Relaxed structures: I4/mmm In(110) on P4/mmm TiAlN2(110) [rock salt (100)]

8 cells of In(110) on 5 of TiAlN2(110), with [1-10] along [2-21]; the film is strained by −0.1% and −1.5% in the plane and +2.0% along its normal. The learned potential PET-MAD placed the film on the substrate, for up to three pairs of terminations. DFT then relaxed up to 6 Å on each side of the interface, with the rest of the substrate held and the rest of the film rigid, and the same atoms of each slab alone.

The interface (Al30In40N60Ti30), relaxed in r2SCAN+rVV10:
160
Lattice="-8.2685 4.2066 0 -4.1343 -8.4131 0 0 0 35.84" pbc="T T F"
N -6.203 -6.313 6.513
N -10.337 -2.106 6.513
N -6.203 -2.106 6.513
N -2.069 -2.106 6.513
N -6.203 2.101 6.513
Ti -4.135 -6.31 6.727
Al -10.335 -4.205 6.731
N -8.271 -4.208 6.708
Al -6.201 -4.205 6.731
N -4.136 -4.208 6.708
Al -2.067 -4.205 6.731
Ti -8.27 -2.103 6.727
Ti -4.135 -2.103 6.727
N -8.271 -0.001 6.708
Al -6.201 0.001 6.731
N -4.136 -0.001 6.708
Al -2.067 0.001 6.731
N -0.002 -0.001 6.708
Ti -8.27 2.103 6.727
Ti -4.135 2.103 6.727
Ti -6.204 -6.312 8.736
N -4.137 -6.311 8.691
N -10.337 -4.207 8.738
Al -8.268 -4.206 8.72
N -6.203 -4.207 8.738
Al -4.134 -4.206 8.72
N -2.069 -4.207 8.738
Ti -10.338 -2.105 8.736
N -8.271 -2.105 8.691
Ti -6.204 -2.105 8.736
N -4.137 -2.105 8.691
Ti -2.069 -2.105 8.736
Al -8.268 0 8.72
N -6.203 0 8.738
Al -4.134 0 8.72
N -2.069 0 8.738
Al 0 0 8.72
N -8.271 2.102 8.691
Ti -6.204 2.101 8.736
N -4.137 2.102 8.691
N -6.203 -6.311 10.78
Ti -4.135 -6.311 10.757
Al -10.335 -4.206 10.779
N -8.269 -4.206 10.768
Al -6.201 -4.206 10.779
N -4.135 -4.206 10.768
Al -2.066 -4.206 10.779
N -10.337 -2.104 10.78
Ti -8.27 -2.104 10.757
N -6.203 -2.104 10.78
Ti -4.135 -2.104 10.757
N -2.069 -2.104 10.78
N -8.269 0.001 10.768
Al -6.201 0.001 10.779
N -4.135 0.001 10.768
Al -2.066 0.001 10.779
N -0.001 0.001 10.768
Ti -8.27 2.102 10.757
N -6.203 2.103 10.78
Ti -4.135 2.102 10.757
N -4.135 -6.31 12.821
N -10.335 -4.207 12.824
Al -8.267 -4.204 12.846
N -6.202 -4.207 12.821
Al -4.137 -4.209 12.846
N -2.069 -4.206 12.824
N -8.269 -2.103 12.821
N -4.135 -2.099 12.821
Al -8.271 0 12.847
N -6.202 0 12.825
N -2.068 0 12.825
N -8.269 2.103 12.822
N -4.135 2.099 12.821
Al -8.267 4.207 12.847
Ti -6.201 -6.308 12.869
Ti -10.336 -2.103 12.873
Ti -6.204 -2.106 12.869
Ti -2.066 -2.104 12.868
Al -4.135 0 12.852
Ti -6.204 2.104 12.869
Ti -8.266 -6.289 14.927
N -6.203 -6.307 14.918
Ti -4.141 -6.31 14.933
Al -10.335 -4.212 14.924
N -8.264 -4.205 14.855
Al -6.202 -4.207 14.936
N -4.139 -4.208 14.855
Al -2.068 -4.201 14.924
N -10.336 -2.103 14.915
Ti -8.263 -2.103 14.933
N -6.201 -2.106 14.918
Ti -4.138 -2.123 14.927
N -2.069 -2.103 14.917
N -8.269 0.003 14.853
Al -6.219 0.002 14.917
N -4.135 0 14.863
Al -2.05 -0.002 14.917
Ti -8.269 2.103 14.935
N -6.201 2.104 14.917
N -8.268 4.204 14.854
Ti -6.205 -6.314 16.94
N -10.32 -4.207 16.863
N -6.201 -4.206 16.884
N -2.083 -4.206 16.862
Ti -10.336 -2.103 16.896
Ti -6.199 -2.099 16.94
Ti -2.07 -2.105 16.938
N -6.189 0.002 16.863
Al -4.135 0 16.933
N -2.081 -0.001 16.863
Ti -6.199 2.105 16.938
N -4.131 -6.331 17.017
N -8.272 -2.081 17.018
N -4.134 -2.079 17.017
N -8.269 2.103 17.029
N -4.135 2.079 17.018
Al -12.397 -4.206 17.118
Al -8.27 -4.196 17.127
Al -4.134 -4.217 17.126
Al -8.275 0 17.119
In -4.097 -4.579 19.933
In -11.979 -4.189 19.933
In -8.281 -3.837 19.932
In -8.691 -0.012 19.936
In -6.647 -6.721 19.994
In -5.743 -1.686 19.985
In -2.457 -1.615 19.98
In -5.804 1.619 19.983
In -10.319 -2.111 21.639
In -6.183 -4.195 22.228
In -8.253 2.111 22.214
In -4.119 -0.003 22.274
In -5.03 -7.328 22.515
In -9.303 -5.166 22.507
In -3.052 -3.257 22.505
In -7.337 -1.07 22.511
In -7.209 -6.311 24.68
In -4.108 -5.259 24.68
In -11.343 -4.207 24.68
In -8.242 -3.156 24.68
In -5.142 -2.104 24.68
In -2.041 -1.052 24.68
In -9.276 -0.001 24.68
In -6.175 1.051 24.68
In -5.141 -7.37 27.031
In -9.275 -5.266 27.031
In -6.174 -4.215 27.031
In -3.074 -3.163 27.031
In -10.309 -2.111 27.031
In -7.208 -1.06 27.031
In -4.107 -0.008 27.031
In -8.241 2.095 27.031
In -7.207 -6.312 29.402
In -4.107 -5.261 29.402
In -11.341 -4.209 29.402
In -8.241 -3.157 29.402
In -5.14 -2.106 29.402
In -2.039 -1.054 29.402
In -9.274 -0.002 29.402
In -6.174 1.049 29.402

The strained slab of I4/mmm In(110) alone (In40), relaxed in r2SCAN+rVV10:
40
Lattice="-8.2685 4.2066 0 -4.1343 -8.4131 0 0 0 23.04" pbc="T T F"
In -7.199 -6.299 6.798
In -4.098 -5.247 6.798
In -11.334 -4.196 6.798
In -8.233 -3.144 6.798
In -5.132 -2.092 6.798
In -2.031 -1.041 6.798
In -9.266 0.011 6.798
In -6.166 1.062 6.798
In -5.132 -7.354 9.169
In -9.267 -5.251 9.169
In -6.166 -4.199 9.169
In -3.065 -3.147 9.169
In -10.3 -2.096 9.169
In -7.199 -1.044 9.169
In -4.099 0.008 9.169
In -8.233 2.111 9.169
In -7.199 -6.3 11.52
In -4.099 -5.248 11.52
In -11.334 -4.196 11.52
In -8.233 -3.145 11.52
In -5.132 -2.093 11.52
In -2.032 -1.041 11.52
In -9.267 0.01 11.52
In -6.166 1.062 11.52
In -5.131 -7.359 13.872
In -9.266 -5.255 13.872
In -6.165 -4.204 13.872
In -3.064 -3.152 13.872
In -10.299 -2.1 13.872
In -7.199 -1.049 13.872
In -4.098 0.003 13.872
In -8.232 2.106 13.872
In -7.198 -6.301 16.242
In -4.097 -5.25 16.242
In -11.332 -4.198 16.242
In -8.232 -3.146 16.242
In -5.131 -2.095 16.242
In -2.03 -1.043 16.242
In -9.265 0.009 16.242
In -6.164 1.06 16.242
